Relaxed surfaces of ScCo3B2 (P6/mmm)

Miller indices refer to the conventional cell with roughly a = 4.8 Å, c = 2.9 Å. A slab's termination, or an adsorbate's site, needn't be the most stable one. Unless it was free, the lattice is the bulk crystal's, which may come from another functional.

A (10-10) slab (16 B, 24 Co and 8 Sc atoms), relaxed in PBEsol with the first 24 atoms held:
48
Lattice="4.8363 0 0 0 5.877 0 0 0 30.2572" pbc="T T F"
B 0 0 11.638
B 0 2.938 11.638
Co 1.209 1.469 12.336
Co 3.627 1.469 12.336
Co 1.209 4.408 12.336
Co 3.627 4.408 12.336
B 2.418 0 13.034
B 2.418 2.938 13.034
Sc 0 0 14.431
Co 2.418 1.469 14.431
Sc 0 2.938 14.431
Co 2.418 4.408 14.431
B 2.418 0 15.827
B 2.418 2.938 15.827
Co 1.209 1.469 16.525
Co 3.627 1.469 16.525
Co 1.209 4.408 16.525
Co 3.627 4.408 16.525
B 0 0 17.223
B 0 2.938 17.223
Sc 2.418 0 18.619
Co 0 1.469 18.619
Sc 2.418 2.938 18.619
Co 0 4.408 18.619
B 2.043 0 7.927
B 2.793 2.938 7.927
Co 3.596 1.207 8.225
Co 1.24 1.732 8.225
Co 1.24 4.145 8.225
Co 3.596 4.67 8.225
B 0.357 0 8.552
B 4.479 2.938 8.552
Co 0 1.469 10.238
Co 0 4.408 10.238
Sc 2.411 0 10.364
Sc 2.426 2.938 10.364
B 0 0 20.021
B 0 2.938 20.021
Co 1.228 1.47 20.711
Co 3.608 1.469 20.711
Co 1.228 4.407 20.711
Co 3.608 4.408 20.711
B 2.418 0 21.598
B 2.419 2.938 21.598
Sc 4.835 0 22.568
Sc 0.001 2.938 22.568
Co 2.418 1.469 22.872
Co 2.418 4.408 22.872

A (11-21) slab (24 B, 36 Co and 12 Sc atoms), relaxed in PBEsol with the first 26 atoms held:
72
Lattice="7.611 0 0 0 8.3767 0 0 0 26.1031" pbc="T T F"
Co 4.136 0 11.184
Co 0.33 4.188 11.184
Sc 1.465 0 12.118
B 5.27 1.396 12.118
Co 3.368 2.094 12.118
Co 7.173 2.094 12.118
B 1.465 2.792 12.118
Sc 5.27 4.188 12.118
B 1.465 5.584 12.118
Co 3.368 6.282 12.118
Co 7.173 6.282 12.118
B 5.27 6.981 12.118
Co 6.405 0 13.052
Co 2.599 4.188 13.052
Sc 3.734 0 13.985
B 7.539 1.396 13.985
Co 1.831 2.094 13.985
Co 5.637 2.094 13.985
B 3.734 2.792 13.985
Sc 7.539 4.188 13.985
B 3.734 5.584 13.985
Co 1.831 6.282 13.985
Co 5.637 6.282 13.985
B 7.539 6.981 13.985
Co 1.063 0 14.919
Co 4.868 4.188 14.919
Co 7.579 0 7.789
B 1.021 1.574 8.304
B 4.817 2.512 8.255
B 4.817 5.865 8.255
B 1.021 6.803 8.304
Sc 4.422 0 8.408
Sc 0.457 4.188 8.422
Co 6.645 1.985 8.516
Co 2.914 2.242 8.53
Co 2.914 6.135 8.53
Co 6.645 6.392 8.516
Co 5.514 4.188 9.084
Co 1.943 0 9.243
Co 1.082 2.117 10.223
Co 4.91 2.113 10.25
B 6.78 2.892 10.241
B 6.78 5.485 10.241
Co 1.082 6.26 10.223
Co 4.91 6.264 10.25
Sc 6.765 0 10.322
B 3.006 1.423 10.257
Sc 2.92 4.188 10.334
B 3.006 6.954 10.257
Sc 6.084 0 15.77
B 5.999 2.766 15.846
Sc 2.239 4.188 15.781
B 5.999 5.611 15.846
B 2.224 1.297 15.862
Co 0.311 2.071 15.88
Co 4.094 2.075 15.854
Co 0.311 6.305 15.88
Co 4.094 6.301 15.854
B 2.224 7.08 15.862
Co 7.061 4.188 16.86
Co 3.49 0 17.019
Co 6.09 1.946 17.573
Co 2.36 2.203 17.587
Co 2.36 6.173 17.587
Co 6.09 6.43 17.573
Sc 0.936 0 17.681
Sc 4.583 4.188 17.695
B 4.187 1.677 17.848
B 0.372 2.615 17.799
B 0.372 5.762 17.799
B 4.187 6.7 17.848
Co 1.426 4.188 18.314

A (11-20) slab (20 B, 30 Co and 10 Sc atoms), relaxed in PBEsol with the first 24 atoms held:
60
Lattice="5.877 0 0 0 8.3767 0 0 0 25.7816" pbc="T T F"
Sc 0 0 11.077
Sc 2.938 0 11.077
B 0 2.792 11.077
B 2.938 2.792 11.077
Co 1.469 4.188 11.077
Co 4.408 4.188 11.077
B 0 5.584 11.077
B 2.938 5.584 11.077
Co 1.469 2.094 12.286
Co 4.408 2.094 12.286
Co 1.469 6.282 12.286
Co 4.408 6.282 12.286
Co 1.469 0 13.495
Co 4.408 0 13.495
B 0 1.396 13.495
B 2.938 1.396 13.495
Sc 0 4.188 13.495
Sc 2.938 4.188 13.495
B 0 6.981 13.495
B 2.938 6.981 13.495
Co 1.469 2.094 14.704
Co 4.408 2.094 14.704
Co 1.469 6.282 14.704
Co 4.408 6.282 14.704
Co 1.468 2.317 7.53
Co 4.409 2.317 7.53
Co 1.468 6.06 7.53
Co 4.409 6.06 7.53
B 0 1.462 8.507
B 2.938 1.464 8.505
B 0 6.915 8.507
B 2.938 6.913 8.505
Co 1.47 0 8.584
Co 4.407 0 8.584
Sc 0 4.188 8.801
Sc 2.938 4.188 8.799
Co 1.47 2.058 9.884
Co 4.407 2.058 9.884
Co 1.47 6.318 9.884
Co 4.407 6.318 9.884
Sc 0 0 15.736
Sc 2.938 0 15.713
B 2.938 3.055 15.831
B 2.938 5.322 15.831
Co 1.28 4.188 15.884
Co 4.597 4.188 15.884
B 0 2.572 16.156
B 0 5.805 16.156
Co 1.708 2.133 17.175
Co 4.169 2.133 17.175
Co 1.708 6.243 17.175
Co 4.169 6.243 17.175
B 0 1.549 17.767
B 0 6.828 17.767
Sc 0 4.188 18.022
Sc 2.938 4.188 18.037
Co 1.203 0 18.119
Co 4.674 0 18.119
B 2.938 0.883 18.083
B 2.938 7.494 18.083

A (20-21) slab (24 B, 36 Co and 12 Sc atoms), relaxed in PBEsol:
72
Lattice="4.8363 0 0 0 14.4334 0 0 0 25.1324" pbc="T T F"
Sc 0 14.081 7.623
B 2.418 3.3 8.03
B 0 10.547 8.025
Co 2.418 1.374 8.369
Co 1.262 12.05 8.419
Co 3.574 12.05 8.419
B 2.418 13.747 8.359
Co 1.215 4.896 8.463
Co 3.621 4.896 8.463
Co 0 8.624 8.459
B 0 6.466 8.572
Sc 0 2.386 9.132
Sc 2.418 9.443 9.125
B 0 12.738 9.801
B 2.418 5.534 9.868
Co 1.214 14.359 9.936
Co 3.622 14.359 9.936
Co 2.418 3.489 9.991
Co 1.216 7.144 9.966
Co 3.62 7.144 9.966
Co 0 10.706 9.987
B 2.418 1.53 10.314
B 0 8.732 10.373
Sc 0 4.768 10.882
Sc 2.418 11.945 10.88
B 0 0.812 11.31
B 2.418 8.027 11.37
Co 1.21 2.387 11.725
Co 3.626 2.387 11.725
Co 1.212 9.609 11.746
Co 3.624 9.609 11.746
Co 0 13.275 11.747
Co 2.418 6.068 11.794
B 2.418 4.028 11.95
B 0 11.238 11.93
Sc 0 7.187 12.573
Sc 2.418 14.388 12.56
B 0 3.113 13.182
B 2.418 10.336 13.203
Co 0 1.073 13.338
Co 1.208 4.754 13.407
Co 3.628 4.754 13.407
Co 2.418 8.3 13.386
Co 1.206 11.965 13.387
Co 3.63 11.965 13.387
B 2.418 6.329 13.823
B 0 13.547 13.762
Sc 2.418 2.373 14.251
Sc 0 9.63 14.252
B 0 5.611 14.819
B 2.418 12.842 14.759
Co 0 3.652 15.141
Co 2.418 10.869 15.145
Co 1.204 7.216 15.196
Co 3.632 7.216 15.196
Co 1.202 14.43 15.167
Co 3.635 14.43 15.167
B 0 1.607 15.265
B 2.418 8.836 15.332
Sc 2.418 4.755 16
Sc 0 12.132 16.007
B 2.418 0.675 16.561
Co 1.203 2.245 16.669
Co 3.633 2.245 16.669
Co 1.156 9.524 16.713
Co 3.68 9.524 16.713
Co 2.418 12.95 16.673
Co 0 5.767 16.763
B 0 7.828 16.774
B 0 3.841 17.103
B 2.418 11.028 17.108
Sc 2.418 7.494 17.509
